Relaxed point defects in NaSi (C2/c)

Each is one defect in a periodic cell, named by the atoms that it adds and removes. Nearby atoms may have rearranged, and its site needn't be the most stable one. Unless it was free, the lattice is the bulk crystal's, which may come from another functional.

One Si vacancy (Na24Si23, charge -4), relaxed in r2SCAN:
47
Lattice="5.3018 0 -9.706 6.0466 9.6429 0.0425 6.0466 -9.6429 0.0425" pbc="T T T"
Na 12.867 0.95 -9.628
Na 15.527 2.684 -9.419
Na 9.331 5.669 -9.077
Na 9.631 -0.318 -8.997
Si 9.455 -3.506 -8.393
Si 15.573 -0.294 -8.256
Na 6.408 1.004 -8.343
Si 9.356 2.634 -8.321
Na 12.14 4.263 -8.3
Na 12.364 -2.202 -8.236
Si 11.119 -5.178 -7.866
Si 11.13 7.609 -7.858
Si 11.101 1.747 -6.888
Si 8.881 -5.192 -6.815
Si 8.978 7.637 -6.717
Si 8.793 1.12 -6.552
Na 7.722 -1.924 -6.388
Si 10.535 -3.533 -6.246
Si 4.632 -0.395 -6.221
Na 7.887 4.079 -6.196
Na 13.771 0.739 -6.127
Na 10.617 -6.996 -5.371
Na 10.795 5.898 -5.287
Na 10.504 -0.688 -5.121
Na 6.543 -6.264 -4.746
Na 6.842 0.728 -4.275
Na 6.828 6.807 -4.235
Na 9.718 2.152 -3.67
Na 9.487 -4.354 -3.456
Si 6.866 -2.51 -3.451
Si 6.696 3.851 -3.455
Na 3.709 -1.2 -3.443
Si 12.835 0.139 -3.352
Si 8.89 4.99 -3.225
Si 8.428 -7.749 -3.124
Si 8.5 -0.938 -2.623
Si 6.342 -7.747 -1.871
Si 5.845 5.222 -1.675
Si 6.307 -1.094 -1.598
Na 5.227 -4.233 -1.528
Na 4.916 2.306 -1.475
Si 2.042 0.31 -1.415
Si 7.838 3.794 -1.411
Si 7.967 -2.846 -1.321
Na 11.171 -1.307 -1.26
Na 8.066 6.884 -0.715
Na 8.064 -5.931 -0.441

One interstitial Na atom (Na25Si24, charge +1), relaxed in r2SCAN:
49
Lattice="5.3018 0 -9.706 6.0466 9.6429 0.0425 6.0466 -9.6429 0.0425" pbc="T T T"
Na 15.6 2.554 -9.435
Na 9.414 -0.566 -9.261
Na 9.501 5.617 -9.025
Na 12.909 5.739 -8.781
Si 9.4 2.558 -8.265
Si 9.595 -3.339 -8.245
Na 6.294 1.088 -8.203
Na 12.434 3.109 -8.222
Na 12.34 -2.207 -8.116
Si 15.463 -0.174 -8.137
Si 11.073 -5.2 -7.906
Si 11.086 7.78 -7.871
Si 10.962 0.893 -7.425
Si 8.842 -5.211 -6.946
Si 8.968 7.673 -6.679
Si 8.803 1.151 -6.432
Si 4.597 -0.326 -6.17
Na 7.624 4.07 -6.241
Si 10.529 -3.738 -6.086
Na 7.7 -1.985 -6.111
Si 10.483 2.859 -6.126
Na 13.671 0.787 -5.967
Na 10.448 -6.987 -5.359
Na 10.511 5.838 -5.122
Na 10.505 -0.764 -4.957
Na 6.845 -5.769 -4.611
Na 6.879 6.802 -4.48
Na 6.737 0.668 -4.225
Na 3.725 -0.849 -3.49
Si 6.846 -3.009 -3.372
Na 9.602 2.108 -3.4
Si 6.614 3.606 -3.434
Na 9.683 -4.299 -3.281
Si 8.365 -7.691 -3.17
Si 12.907 0.052 -3.19
Si 8.392 -1.247 -2.892
Si 8.433 5.031 -2.794
Si 6.224 -7.639 -2.042
Si 6.207 -1.333 -1.815
Si 6.253 5.126 -1.652
Na 4.896 2.101 -1.428
Na 5.065 -4.24 -1.32
Si 7.769 3.269 -1.35
Na 7.879 7.51 -1.268
Si 7.954 -2.884 -1.215
Na 10.899 -1.07 -1.176
Si 1.987 0.683 -1.246
Na 7.858 -5.893 -0.429
Na 7.818 0.381 -0.258

One interstitial Si atom (Na24Si25, charge +2), relaxed in r2SCAN:
49
Lattice="5.3018 0 -9.706 6.0466 9.6429 0.0425 6.0466 -9.6429 0.0425" pbc="T T T"
Na 15.571 2.699 -9.411
Na 9.593 -0.528 -9.155
Si 9.107 3.201 -8.606
Na 12.656 4.378 -8.388
Si 9.413 -3.534 -8.278
Na 6.312 1.275 -8.331
Na 12.431 -2.429 -8.25
Si 15.395 -0.905 -8.237
Si 11.006 1.856 -7.889
Si 11.087 7.139 -7.875
Si 11.083 -5.211 -7.843
Si 10.02 4.918 -7.238
Si 8.961 -5.214 -6.64
Si 9.028 1.852 -6.593
Si 8.96 7.142 -6.593
Si 10.633 -3.543 -6.192
Na 7.619 -2.428 -6.203
Si 4.662 -0.91 -6.229
Na 13.719 1.265 -6.165
Na 7.393 4.377 -6.091
Si 10.926 3.195 -5.869
Na 10.461 -0.526 -5.341
Na 4.466 2.695 -5.063
Na 10.599 5.887 -4.619
Na 6.86 0.593 -4.542
Na 7.029 -5.696 -4.157
Na 6.772 7.018 -4.235
Na 9.733 -4.037 -3.425
Si 6.855 -2.752 -3.431
Na 3.66 -0.958 -3.399
Si 12.863 0.235 -3.435
Si 6.833 3.44 -3.447
Na 9.714 2.173 -3.332
Si 8.472 -7.769 -2.899
Si 8.475 -1.055 -2.926
Si 8.457 5.107 -2.919
Si 6.277 -7.772 -1.855
Si 6.271 -1.052 -1.877
Si 6.293 5.113 -1.853
Na 11.084 -0.96 -1.371
Na 5.027 2.18 -1.434
Na 5.006 -4.035 -1.347
Si 7.917 -2.697 -1.307
Si 1.883 0.223 -1.336
Si 7.91 3.436 -1.326
Na 7.697 -5.656 -0.625
Na 7.981 7.014 -0.526
Na 7.876 0.586 -0.235
Na 4.161 5.884 -0.152

One interstitial Si atom (Na24Si25, charge +4), loosely relaxed in r2SCAN:
49
Lattice="5.3018 0 -9.706 6.0466 9.6429 0.0425 6.0466 -9.6429 0.0425" pbc="T T T"
Na 15.57 2.742 -9.454
Na 9.528 -0.59 -9.185
Na 12.686 4.356 -8.421
Si 9.423 -3.57 -8.291
Na 12.348 -2.419 -8.319
Si 15.404 -0.933 -8.275
Na 6.127 1.168 -8.282
Si 9.415 3.163 -8.341
Si 11.158 1.653 -7.872
Si 11.148 7.206 -7.892
Si 11.092 -5.25 -7.832
Si 10.036 5.204 -7.244
Si 8.966 -5.25 -6.647
Si 8.91 1.648 -6.609
Si 8.914 7.203 -6.587
Si 10.638 -3.57 -6.189
Na 7.713 -2.422 -6.169
Si 4.661 -0.943 -6.195
Na 13.93 1.174 -6.185
Si 10.651 3.164 -6.141
Na 7.378 4.347 -6.06
Na 10.537 -0.597 -5.292
Na 4.498 2.751 -5.027
Na 10.544 5.986 -4.524
Na 6.785 0.524 -4.422
Na 6.983 -5.737 -4.312
Na 6.72 7.009 -4.128
Si 6.852 -2.797 -3.452
Si 12.937 0.328 -3.466
Na 9.686 -4.178 -3.41
Na 9.655 2.083 -3.351
Si 6.838 3.371 -3.444
Na 3.667 -0.86 -3.303
Si 8.487 -1.138 -2.923
Si 8.458 5.038 -2.917
Si 8.51 -7.651 -2.844
Si 6.251 -7.649 -1.934
Si 6.27 -1.134 -1.848
Si 6.3 5.032 -1.839
Na 11.097 -0.852 -1.471
Na 5.065 -4.178 -1.361
Na 5.107 2.074 -1.42
Si 7.891 -2.808 -1.329
Si 1.824 0.333 -1.304
Si 7.916 3.358 -1.329
Na 8.028 7.016 -0.638
Na 7.767 -5.736 -0.458
Na 7.973 0.516 -0.35
Na 4.215 5.998 -0.253

One interstitial Si atom (Na24Si25, charge -2), loosely relaxed in r2SCAN:
49
Lattice="5.3018 0 -9.706 6.0466 9.6429 0.0425 6.0466 -9.6429 0.0425" pbc="T T T"
Na 15.415 2.618 -9.242
Na 9.216 6.174 -9.215
Na 9.701 -0.719 -9.084
Na 12.019 -2.897 -8.798
Si 9.245 -3.774 -8.334
Na 12.286 4.424 -8.324
Na 6.289 1.194 -8.199
Si 15.404 -0.097 -8.076
Si 9.418 3.248 -8.065
Si 11.136 1.497 -7.978
Si 11.156 7.818 -7.919
Si 10.95 -5.351 -7.672
Si 13.272 -0.964 -7.351
Si 9.022 1.277 -6.764
Si 8.808 -5.217 -6.515
Na 7.699 -1.977 -6.424
Si 9.159 7.697 -6.435
Si 10.481 -3.482 -6.285
Si 4.77 -0.223 -6.219
Na 7.596 4.343 -6.154
Si 10.728 2.823 -6.074
Na 13.689 1.475 -5.972
Na 10.931 -0.472 -5.478
Na 10.637 5.671 -5.45
Na 4.54 2.539 -5.226
Na 12.967 -2.54 -4.605
Na 6.971 0.546 -4.358
Na 6.906 -5.628 -4.124
Si 6.673 -2.676 -3.774
Na 9.902 -4.24 -3.505
Na 3.739 -1.103 -3.516
Na 9.741 2.167 -3.367
Si 6.749 3.479 -3.434
Si 13.036 0.12 -3.175
Si 8.52 -7.704 -2.962
Si 8.409 5.16 -3.024
Si 8.467 -1.39 -2.786
Si 6.355 -7.699 -1.82
Si 6.256 -1.49 -1.776
Si 6.3 5.156 -1.793
Si 7.725 -3.394 -1.745
Na 4.887 -4.391 -1.488
Si 7.947 3.48 -1.361
Si 2.099 0.482 -1.163
Na 5.014 2.27 -1.175
Na 11.102 -0.775 -1.131
Na 7.886 7.171 -0.493
Na 7.958 -5.973 -0.262
Na 7.831 0.427 -0.239

One interstitial Si atom (Na24Si25, charge +3, atomic moments summing to 0.3 μB), relaxed in r2SCAN:
49
Lattice="5.3018 0 -9.706 6.0466 9.6429 0.0425 6.0466 -9.6429 0.0425" pbc="T T T"
Na 15.565 2.7 -9.425
Na 9.533 -0.58 -9.184
Si 9.341 3.174 -8.44
Na 12.648 4.325 -8.409
Si 9.426 -3.579 -8.293
Na 12.373 -2.438 -8.298
Si 15.416 -0.89 -8.276
Na 6.197 1.171 -8.265
Si 11.1 1.667 -7.851
Si 11.129 7.216 -7.869
Si 11.095 -5.255 -7.831
Si 10.034 5.149 -7.244
Si 8.965 -5.254 -6.65
Si 8.967 1.671 -6.622
Si 8.934 7.213 -6.609
Si 10.637 -3.58 -6.186
Na 7.689 -2.441 -6.189
Si 4.649 -0.898 -6.193
Na 13.867 1.181 -6.201
Na 7.42 4.331 -6.091
Si 10.729 3.177 -6.04
Na 10.517 -0.577 -5.299
Na 4.494 2.702 -5.063
Na 10.544 5.953 -4.567
Na 6.824 0.539 -4.454
Na 6.972 -5.739 -4.293
Na 6.746 7.011 -4.169
Si 6.853 -2.793 -3.452
Si 12.92 0.305 -3.455
Na 9.693 -4.178 -3.411
Na 9.678 2.125 -3.367
Si 6.832 3.395 -3.448
Na 3.67 -0.869 -3.324
Si 8.502 -7.677 -2.865
Si 8.486 -1.132 -2.91
Si 8.459 5.058 -2.915
Si 6.261 -7.675 -1.913
Si 6.272 -1.128 -1.854
Si 6.3 5.054 -1.842
Na 5.06 -4.176 -1.363
Na 11.086 -0.86 -1.44
Na 5.087 2.127 -1.402
Si 7.89 -2.808 -1.329
Si 1.843 0.313 -1.311
Si 7.922 3.377 -1.333
Na 8.005 7.014 -0.597
Na 7.792 -5.748 -0.478
Na 7.926 0.534 -0.305
Na 4.209 5.974 -0.21

One interstitial Si atom (Na24Si25, charge +1, atomic moments summing to 0.3 μB), relaxed in r2SCAN:
49
Lattice="5.3018 0 -9.706 6.0466 9.6429 0.0425 6.0466 -9.6429 0.0425" pbc="T T T"
Na 15.562 2.664 -9.373
Na 9.576 -0.514 -9.13
Si 9.231 3.205 -8.568
Na 12.567 4.356 -8.367
Si 9.432 -3.562 -8.288
Na 6.295 1.199 -8.293
Na 12.433 -2.413 -8.219
Si 15.43 -0.822 -8.228
Si 11.16 7.218 -7.9
Si 11.1 -5.234 -7.819
Si 11.055 1.759 -7.846
Si 10.02 5.091 -7.234
Si 8.948 -5.241 -6.667
Si 8.985 1.76 -6.635
Si 8.89 7.224 -6.566
Si 10.616 -3.576 -6.179
Na 7.614 -2.413 -6.244
Si 4.628 -0.82 -6.244
Na 13.749 1.178 -6.199
Na 7.475 4.363 -6.106
Si 10.808 3.201 -5.909
Na 10.463 -0.525 -5.362
Na 4.481 2.667 -5.098
Na 6.873 0.576 -4.575
Na 10.582 5.929 -4.629
Na 6.783 7.018 -4.262
Na 6.976 -5.735 -4.233
Si 6.844 3.435 -3.451
Na 9.709 -4.085 -3.41
Si 6.873 -2.768 -3.445
Na 3.637 -0.912 -3.422
Si 12.85 0.265 -3.433
Na 9.721 2.176 -3.351
Si 8.465 -7.737 -2.906
Si 8.479 -1.072 -2.91
Si 8.461 5.105 -2.906
Si 6.261 -1.071 -1.894
Si 6.289 5.106 -1.86
Si 6.283 -7.736 -1.85
Na 5.033 -4.065 -1.353
Na 11.093 -0.914 -1.359
Na 5.027 2.18 -1.418
Si 7.893 -2.722 -1.301
Si 1.885 0.25 -1.341
Si 7.902 3.43 -1.317
Na 7.765 -5.695 -0.555
Na 7.962 7.011 -0.494
Na 7.867 0.553 -0.209
Na 4.178 5.927 -0.136

One interstitial Si atom (Na24Si25, charge -1, atomic moments summing to 0.3 μB), relaxed in r2SCAN:
49
Lattice="5.3018 0 -9.706 6.0466 9.6429 0.0425 6.0466 -9.6429 0.0425" pbc="T T T"
Na 9.229 6.153 -9.269
Na 15.423 2.633 -9.24
Na 9.698 -0.718 -9.09
Na 12.007 -2.902 -8.827
Si 9.251 -3.792 -8.345
Na 12.311 4.428 -8.314
Na 6.31 1.192 -8.215
Si 9.447 3.261 -8.073
Si 15.451 -0.111 -8.045
Si 11.123 1.517 -7.979
Si 11.149 7.811 -7.932
Si 10.965 -5.354 -7.661
Si 13.285 -0.981 -7.356
Si 9.015 1.3 -6.769
Si 8.823 -5.218 -6.507
Si 9.2 7.724 -6.483
Na 7.738 -1.974 -6.41
Si 10.477 -3.473 -6.291
Si 4.774 -0.222 -6.189
Si 10.732 2.83 -6.068
Na 7.592 4.281 -6.142
Na 13.681 1.486 -5.95
Na 10.909 -0.45 -5.464
Na 10.606 5.655 -5.396
Na 4.52 2.549 -5.193
Na 12.936 -2.55 -4.568
Na 6.994 0.561 -4.327
Na 6.91 -5.621 -4.112
Si 6.672 -2.665 -3.78
Na 9.89 -4.233 -3.504
Na 3.723 -1.091 -3.468
Na 9.744 2.166 -3.366
Si 6.739 3.478 -3.431
Si 13.017 0.125 -3.188
Si 8.403 5.163 -3.039
Si 8.495 -7.702 -2.938
Si 8.467 -1.379 -2.782
Si 6.33 -7.716 -1.813
Si 7.717 -3.385 -1.752
Si 6.248 -1.479 -1.783
Si 6.302 5.17 -1.804
Na 4.887 -4.395 -1.497
Si 7.957 3.5 -1.368
Na 11.099 -0.824 -1.181
Si 2.073 0.454 -1.169
Na 5.015 2.273 -1.199
Na 1.87 -2.493 -0.551
Na 7.951 -5.982 -0.273
Na 7.81 0.432 -0.269

Na in place of one Si atom (Na25Si23, charge -1), relaxed in r2SCAN:
48
Lattice="5.3018 0 -9.706 6.0466 9.6429 0.0425 6.0466 -9.6429 0.0425" pbc="T T T"
Na 9.488 -0.393 -9.519
Na 9.554 -7.095 -9.21
Na 9.573 5.738 -9.119
Na 6.385 0.897 -8.608
Na 12.392 -1.964 -8.308
Si 15.571 -0.373 -8.274
Si 9.552 -3.139 -8.175
Si 9.076 2.509 -8.099
Na 12.31 3.989 -8.128
Si 11.141 -4.939 -8.026
Si 11.165 1.232 -7.927
Si 11.19 7.647 -7.72
Si 8.976 -5.075 -6.893
Si 9.044 7.692 -6.602
Na 13.725 1.002 -6.375
Na 7.723 4.564 -6.334
Si 4.665 -0.223 -6.242
Si 10.699 -3.564 -6.129
Na 7.58 -2.43 -6.07
Si 10.538 2.651 -6.121
Na 7.926 1.253 -5.674
Na 10.735 -6.861 -5.588
Na 10.563 -0.472 -5.595
Na 10.653 5.57 -5.32
Na 6.92 -6.071 -4.529
Na 12.807 -2.481 -4.306
Na 3.603 -1.508 -3.554
Si 12.814 0.46 -3.615
Na 5.698 0.742 -3.485
Si 6.891 3.488 -3.456
Na 9.766 -4.428 -3.415
Si 6.963 -3.221 -3.283
Si 8.178 -1.121 -3.305
Na 9.904 2.219 -3.275
Si 8.489 5.219 -3.068
Si 8.631 -7.813 -2.899
Si 6.354 5.246 -1.915
Si 6.476 -7.777 -1.76
Si 6.294 -1.49 -1.792
Si 1.86 -0.053 -1.657
Si 8.364 -2.608 -1.408
Na 11.073 -1.094 -1.444
Na 4.949 -4.271 -1.277
Si 8.059 3.627 -1.331
Na 5.07 2.681 -0.993
Na 7.852 0.626 -0.468
Na 7.953 -5.699 -0.405
Na 1.861 -2.75 -0.203

Na in place of one Si atom (Na25Si23, charge -2, atomic moments summing to 0.2 μB), relaxed in r2SCAN:
48
Lattice="5.3018 0 -9.706 6.0466 9.6429 0.0425 6.0466 -9.6429 0.0425" pbc="T T T"
Na 9.438 -0.465 -9.311
Na 9.589 5.834 -9.343
Na 15.428 2.606 -9.069
Na 6.07 0.804 -8.602
Na 12.297 -2.028 -8.315
Si 15.434 -0.432 -8.29
Si 9.39 -3.477 -8.248
Na 12.367 4.165 -8.171
Si 9.544 3.117 -8.13
Si 11.199 1.324 -7.964
Si 11.087 -5.127 -7.846
Si 11.094 7.61 -7.695
Si 8.967 -5.169 -6.617
Si 8.896 7.623 -6.647
Na 8.198 1.383 -6.387
Na 13.711 1.174 -6.334
Na 7.672 4.617 -6.307
Si 10.629 -3.46 -6.207
Si 4.499 -0.292 -6.241
Na 7.661 -2.245 -6.148
Si 10.753 2.698 -6.073
Na 10.578 -0.384 -5.517
Na 4.663 2.624 -5.382
Na 10.633 5.578 -5.442
Na 12.81 -2.443 -4.368
Na 6.903 -5.936 -4.34
Na 6.419 0.435 -3.895
Si 12.852 0.454 -3.557
Na 9.715 -4.318 -3.457
Na 3.656 -1.408 -3.499
Si 6.926 3.447 -3.464
Si 6.744 -2.978 -3.429
Na 9.79 2.163 -3.34
Si 8.504 5.232 -3.181
Si 8.448 -1.367 -2.906
Si 8.583 -7.751 -2.819
Si 6.368 5.281 -2.016
Si 6.385 -7.762 -1.745
Si 6.332 -1.436 -1.654
Si 1.867 0.026 -1.555
Si 7.95 -3.148 -1.351
Na 11.086 -1.069 -1.435
Si 8.088 3.743 -1.355
Na 5.04 -4.383 -1.303
Na 5.132 2.554 -1.129
Na 7.866 0.7 -0.437
Na 7.869 6.939 -0.237
Na 7.972 -5.981 -0.094

Si in place of one Na atom (Na23Si25, charge +1), loosely relaxed in r2SCAN:
48
Lattice="5.3018 0 -9.706 6.0466 9.6429 0.0425 6.0466 -9.6429 0.0425" pbc="T T T"
Na 9.501 -6.868 -9.409
Na 9.539 5.625 -9.322
Na 9.433 -0.632 -9.23
Si 9.455 -3.656 -8.305
Na 12.14 -2.169 -8.253
Na 6.412 1.298 -8.298
Si 9.444 2.753 -8.293
Na 12.332 4.151 -8.183
Si 15.574 -0.112 -8.082
Si 11.131 7.775 -8.035
Si 11.107 1.099 -7.759
Si 11.151 -5.286 -7.736
Si 8.887 7.618 -6.92
Si 8.929 -5.291 -6.667
Si 8.923 1.105 -6.656
Si 10.576 -3.614 -6.157
Si 10.58 2.77 -6.151
Na 7.879 -2.214 -6.148
Si 4.605 -0.5 -6.108
Na 7.936 4.268 -6.122
Na 13.616 1.405 -6.042
Si 10.826 6.708 -5.934
Na 4.546 2.643 -5.165
Na 10.607 -0.595 -5.1
Na 6.517 -5.568 -4.391
Na 6.893 0.582 -4.312
Na 6.74 6.884 -4.349
Na 9.594 -4.333 -3.382
Si 6.908 -2.829 -3.354
Si 12.985 0.144 -3.392
Na 9.643 2.13 -3.36
Si 6.807 3.516 -3.431
Na 3.666 -1.352 -3.305
Si 8.403 -7.642 -3.022
Si 8.469 5.17 -2.898
Si 8.524 -1.145 -2.792
Si 6.237 -7.79 -1.914
Si 6.241 5.169 -1.824
Si 6.312 -1.214 -1.736
Na 5.104 -4.173 -1.401
Na 11.17 -1.108 -1.356
Si 1.99 0.369 -1.353
Na 5.005 2.066 -1.401
Si 7.889 3.517 -1.288
Si 8.033 -2.82 -1.19
Na 7.882 -5.859 -0.474
Na 7.995 6.944 -0.458
Na 7.883 0.654 -0.287

Si in place of one Na atom (Na23Si25, charge +3), relaxed in r2SCAN:
48
Lattice="5.3018 0 -9.706 6.0466 9.6429 0.0425 6.0466 -9.6429 0.0425" pbc="T T T"
Na 9.662 5.846 -9.583
Na 9.631 -0.378 -9.035
Na 15.519 2.384 -9.036
Na 12.422 -2.514 -8.567
Si 9.458 -3.544 -8.291
Si 9.504 3.18 -8.297
Na 12.589 4.481 -8.312
Si 15.369 -1.127 -8.227
Na 6.457 1.185 -8.179
Si 11.087 -5.247 -7.849
Si 11.318 1.811 -7.486
Si 11.134 7.307 -7.31
Si 9.005 -5.173 -6.593
Si 9.053 1.699 -6.464
Si 4.56 -0.266 -6.373
Na 7.517 4.48 -6.272
Si 10.735 -3.532 -6.233
Na 7.776 -2.411 -6.182
Si 10.438 3.596 -6.152
Si 8.986 7.665 -6.081
Na 13.87 1.076 -6.048
Na 10.566 -0.601 -5.383
Na 4.569 2.606 -5.224
Si 10.271 5.838 -5.069
Na 6.885 0.578 -4.466
Na 6.855 -5.731 -4.337
Na 12.767 -2.52 -4.217
Si 6.073 -2.851 -3.647
Na 9.846 -4.374 -3.502
Na 9.858 2.122 -3.507
Si 6.89 3.467 -3.486
Na 3.625 -0.803 -3.383
Si 8.137 -1.649 -3.288
Si 12.825 0.323 -3.342
Si 8.622 5.082 -3.234
Si 8.386 -7.631 -2.836
Si 6.563 5.304 -1.976
Si 7.511 -3.443 -1.836
Si 6.164 -1.428 -1.789
Si 6.201 -7.693 -1.738
Na 11.073 -0.994 -1.432
Na 5.002 2.366 -1.412
Si 8.206 3.577 -1.45
Na 4.937 -4.67 -1.258
Si 1.851 0.325 -1.26
Na 2.15 -2.528 -0.559
Na 7.781 0.641 -0.58
Na 7.883 -5.932 -0.28

Si in place of one Na atom (Na23Si25, charge -1), loosely relaxed in r2SCAN:
48
Lattice="5.3018 0 -9.706 6.0466 9.6429 0.0425 6.0466 -9.6429 0.0425" pbc="T T T"
Na 15.519 2.555 -9.196
Na 9.252 -0.64 -9.136
Na 9.558 5.946 -9.082
Na 6.434 1.263 -8.396
Si 9.466 -3.624 -8.297
Si 9.413 2.799 -8.295
Na 12.19 -2.129 -8.16
Si 15.415 -0.535 -8.207
Na 12.285 4.246 -8.214
Si 11.528 8.028 -8.149
Si 11.169 -5.251 -7.767
Si 11.043 1.097 -7.802
Si 8.922 -5.314 -6.731
Si 8.89 1.156 -6.64
Si 8.692 7.663 -6.462
Si 10.828 6.639 -6.364
Si 4.615 -0.501 -6.23
Na 13.675 1.228 -6.166
Si 10.585 2.773 -6.189
Si 10.542 -3.661 -6.12
Na 7.719 -2.315 -6.105
Na 8.017 4.432 -6.052
Na 4.551 2.594 -5.257
Na 10.541 -0.656 -5.217
Na 6.464 -5.445 -4.615
Na 6.83 0.541 -4.369
Na 12.734 -2.651 -4.199
Na 3.779 -1.579 -3.518
Si 12.781 0.375 -3.432
Na 9.685 2.079 -3.368
Si 6.751 3.504 -3.407
Na 9.602 -4.409 -3.326
Si 6.966 -2.962 -3.223
Si 8.295 -7.493 -3.112
Si 8.428 5.131 -2.877
Si 8.495 -1.159 -2.835
Si 6.273 -7.663 -1.765
Si 6.295 -1.253 -1.739
Si 6.235 5.114 -1.727
Si 2.045 0.396 -1.542
Na 5.116 -4.374 -1.364
Na 4.953 2 -1.403
Na 11.132 -0.962 -1.319
Si 7.889 3.441 -1.285
Si 8.106 -2.718 -1.101
Na 2.014 -2.648 -0.58
Na 7.987 -5.731 -0.453
Na 7.884 0.571 -0.265

Si in place of one Na atom (Na23Si25, charge -3), loosely relaxed in r2SCAN:
48
Lattice="5.3018 0 -9.706 6.0466 9.6429 0.0425 6.0466 -9.6429 0.0425" pbc="T T T"
Na 9.569 -7.012 -9.386
Na 9.403 5.746 -9.194
Na 9.512 -0.533 -9.122
Si 9.154 2.686 -8.374
Si 9.468 -3.49 -8.35
Na 6.254 0.952 -8.35
Na 12.212 4.36 -8.283
Si 15.372 -0.225 -8.234
Na 12.734 -2.067 -8.026
Si 11.058 7.764 -8.044
Si 11.118 -5.152 -7.838
Si 11.078 1.398 -7.624
Si 8.937 -5.17 -6.738
Si 8.847 1.22 -6.52
Na 7.285 -2.474 -6.357
Si 9.454 6.948 -6.414
Si 10.234 3.128 -6.292
Na 7.625 4.481 -6.257
Si 10.592 -3.49 -6.223
Si 4.475 -0.508 -6.241
Na 13.796 1.007 -6.162
Na 4.587 2.597 -5.343
Na 10.37 -0.717 -5.086
Si 10.483 5.081 -5.034
Na 6.948 -5.615 -4.41
Na 6.797 0.458 -4.391
Na 6.702 6.931 -4.159
Si 7.05 -2.567 -3.45
Na 3.738 -1.394 -3.523
Si 6.811 3.76 -3.462
Na 9.723 -4.146 -3.355
Si 12.841 0.226 -3.438
Na 9.665 2.178 -3.403
Si 8.771 5.216 -3.333
Si 8.493 -7.745 -3.164
Si 8.561 -0.916 -2.549
Si 6.367 -7.655 -1.95
Si 6.304 -1.154 -1.674
Na 5.149 -4.178 -1.565
Si 5.987 5.082 -1.631
Si 1.999 0.339 -1.473
Na 5.008 2.22 -1.447
Si 8.059 3.815 -1.428
Si 7.99 -2.794 -1.23
Na 11.164 -1.008 -1.181
Na 7.973 6.944 -0.671
Na 7.975 -5.817 -0.534
Na 7.845 0.832 -0.183

Si in place of one Na atom (Na23Si25, charge +2, atomic moments summing to 0.4 μB), relaxed in r2SCAN:
48
Lattice="5.3018 0 -9.706 6.0466 9.6429 0.0425 6.0466 -9.6429 0.0425" pbc="T T T"
Na 9.585 5.866 -9.531
Na 9.62 -0.425 -9.072
Na 15.552 2.369 -9.028
Na 12.428 -2.456 -8.508
Si 9.46 -3.535 -8.288
Si 15.373 -0.979 -8.27
Si 9.459 3.13 -8.295
Na 12.527 4.478 -8.307
Na 6.467 1.133 -8.186
Si 11.093 -5.236 -7.845
Si 11.263 1.706 -7.622
Si 11.144 7.389 -7.412
Si 8.99 -5.173 -6.61
Si 9.059 1.619 -6.489
Si 4.524 -0.245 -6.358
Si 10.719 -3.541 -6.218
Na 7.777 -2.361 -6.162
Si 10.506 3.489 -6.174
Na 7.559 4.426 -6.235
Si 8.981 7.634 -6.194
Na 13.823 1.111 -6.077
Na 10.58 -0.613 -5.358
Na 4.561 2.63 -5.206
Si 10.303 5.842 -5.151
Na 6.884 0.565 -4.452
Na 6.837 -5.691 -4.318
Na 12.772 -2.576 -4.202
Si 6.207 -2.771 -3.654
Na 9.811 -4.354 -3.465
Na 9.812 2.154 -3.495
Na 3.648 -0.878 -3.404
Si 12.841 0.293 -3.358
Si 6.886 3.452 -3.447
Si 8.264 -1.537 -3.16
Si 8.572 5.127 -3.155
Si 8.392 -7.646 -2.874
Si 6.451 5.207 -1.895
Si 6.206 -7.71 -1.775
Si 7.576 -3.341 -1.753
Si 6.208 -1.356 -1.773
Na 11.049 -1.009 -1.46
Na 5.024 2.318 -1.381
Si 8.167 3.564 -1.4
Na 4.943 -4.617 -1.306
Si 1.869 0.322 -1.284
Na 2.106 -2.573 -0.595
Na 7.834 0.634 -0.534
Na 7.874 -5.933 -0.325
